Relaxed crystal structures

Tb5Ni2Sb (I4/mcm), relaxed in r2SCAN:
{"group": "I4/mcm", "cell": {"a": 7.683, "c": 13.181}, "sites": [["Tb", "4c", 0, 0, 0], ["Tb", "16l", 0.1564, 0.6564, 0.1361], ["Ni", "8h", 0.3698, 0.8698, 0], ["Sb", "4a", 0, 0, 0.25]]}

Tb5Ni2Te2 (Cmcm), relaxed in r2SCAN:
{"group": "Cmcm", "cell": {"a": 4.017, "b": 16.053, "c": 14.871}, "sites": [["Tb", "8f", 0.5, 0.3832, 0.099], ["Tb", "8f", 0.5, 0.1529, 0.1169], ["Tb", "4c", 0, 0.2773, 0.25], ["Ni", "8f", 0, 0.2544, 0.0507], ["Te", "4b", 0, 0.5, 0], ["Te", "4c", 0, 0.4679, 0.25]]}

Tb5Ni2Te2 (Cmcm), no spin, relaxed in r2SCAN:
{"group": "Cmcm", "cell": {"a": 3.999, "b": 15.045, "c": 14.963}, "sites": [["Tb", "4c", 0, 0.1053, 0.25], ["Tb", "8f", 0.5, 0.2603, 0.1289], ["Tb", "8f", 0.5, 0.9603, 0.1243], ["Ni", "4c", 0, 0.3177, 0.25], ["Ni", "4c", 0, 0.9132, 0.25], ["Te", "8f", 0, 0.1165, 0.0405]]}

Tb5Ni2Bi (I4/mcm), relaxed in r2SCAN:
{"group": "I4/mcm", "cell": {"a": 7.721, "c": 13.367}, "sites": [["Tb", "4c", 0, 0, 0], ["Tb", "16l", 0.1551, 0.6551, 0.1338], ["Ni", "8h", 0.3688, 0.8688, 0], ["Bi", "4a", 0, 0, 0.25]]}

Tb5Ni2Pb (I4/mcm), relaxed in r2SCAN:
{"group": "I4/mcm", "cell": {"a": 7.71, "c": 13.361}, "sites": [["Tb", "4c", 0, 0, 0], ["Tb", "16l", 0.158, 0.658, 0.1336], ["Ni", "8h", 0.371, 0.871, 0], ["Pb", "4a", 0, 0, 0.25]]}

Tb5Ni2Tl (I4/mcm), relaxed in r2SCAN:
{"group": "I4/mcm", "cell": {"a": 7.705, "c": 13.262}, "sites": [["Tb", "4c", 0, 0, 0], ["Tb", "16l", 0.1594, 0.6594, 0.1341], ["Ni", "8h", 0.3736, 0.8736, 0], ["Tl", "4a", 0, 0, 0.25]]}

Tb6Ni2Pb (Immm), relaxed in r2SCAN:
{"group": "Immm", "cell": {"a": 9.343, "b": 9.858, "c": 10.131}, "sites": [["Tb", "8n", 0.2974, 0.1805, 0], ["Tb", "8m", 0.3088, 0, 0.3256], ["Tb", "8l", 0, 0.2093, 0.227], ["Ni", "4j", 0.5, 0, 0.1252], ["Ni", "4g", 0, 0.3605, 0], ["Pb", "2c", 0.5, 0.5, 0], ["Pb", "2a", 0, 0, 0]]}

Tb5MgNi2 (I4/mcm), relaxed in r2SCAN:
{"group": "I4/mcm", "cell": {"a": 7.754, "c": 13.411}, "sites": [["Tb", "4c", 0, 0, 0], ["Tb", "16l", 0.1593, 0.6593, 0.1308], ["Ni", "8h", 0.3737, 0.8737, 0], ["Mg", "4a", 0, 0, 0.25]]}

Tb5Ni2In (I4/mcm), relaxed in r2SCAN:
{"group": "I4/mcm", "cell": {"a": 7.707, "c": 13.289}, "sites": [["Tb", "4c", 0, 0, 0], ["Tb", "16l", 0.1597, 0.6597, 0.1341], ["Ni", "8h", 0.3739, 0.8739, 0], ["In", "4a", 0, 0, 0.25]]}

Tb5Ni2In (I4/mcm), relaxed in BEEF-vdW:
{"group": "I4/mcm", "cell": {"a": 7.772, "c": 13.326}, "sites": [["Tb", "4c", 0, 0, 0], ["Tb", "16l", 0.1585, 0.6585, 0.1363], ["Ni", "8h", 0.3716, 0.8716, 0], ["In", "4a", 0, 0, 0.25]]}

Tb5Ni2In (Cmmm), relaxed in r2SCAN:
{"group": "Cmmm", "cell": {"a": 3.772, "b": 15.012, "c": 7.172}, "sites": [["Tb", "2a", 0, 0, 0], ["Tb", "8n", 0, 0.3531, 0.2629], ["Ni", "4i", 0, 0.2015, 0], ["In", "2d", 0, 0, 0.5]]}

Tb5Ni2In (P212121), relaxed in r2SCAN:
{"group": "P2_12_12_1", "cell": {"a": 12.437, "b": 9.116, "c": 6.969}, "sites": [["Tb", "4a", 0.0819, 0.0305, 0.9145], ["Tb", "4a", 0.0777, 0.4759, 0.949], ["Tb", "4a", 0.2224, 0.2886, 0.6016], ["Tb", "4a", 0.3047, 0.2889, 0.1138], ["Tb", "4a", 0.503, 0.2418, 0.7053], ["In", "4a", 0.17, 1.0014, 0.347], ["Ni", "4a", 0.1616, 0.5007, 0.3154], ["Ni", "4a", 0.9992, 0.2524, 0.6912]]}
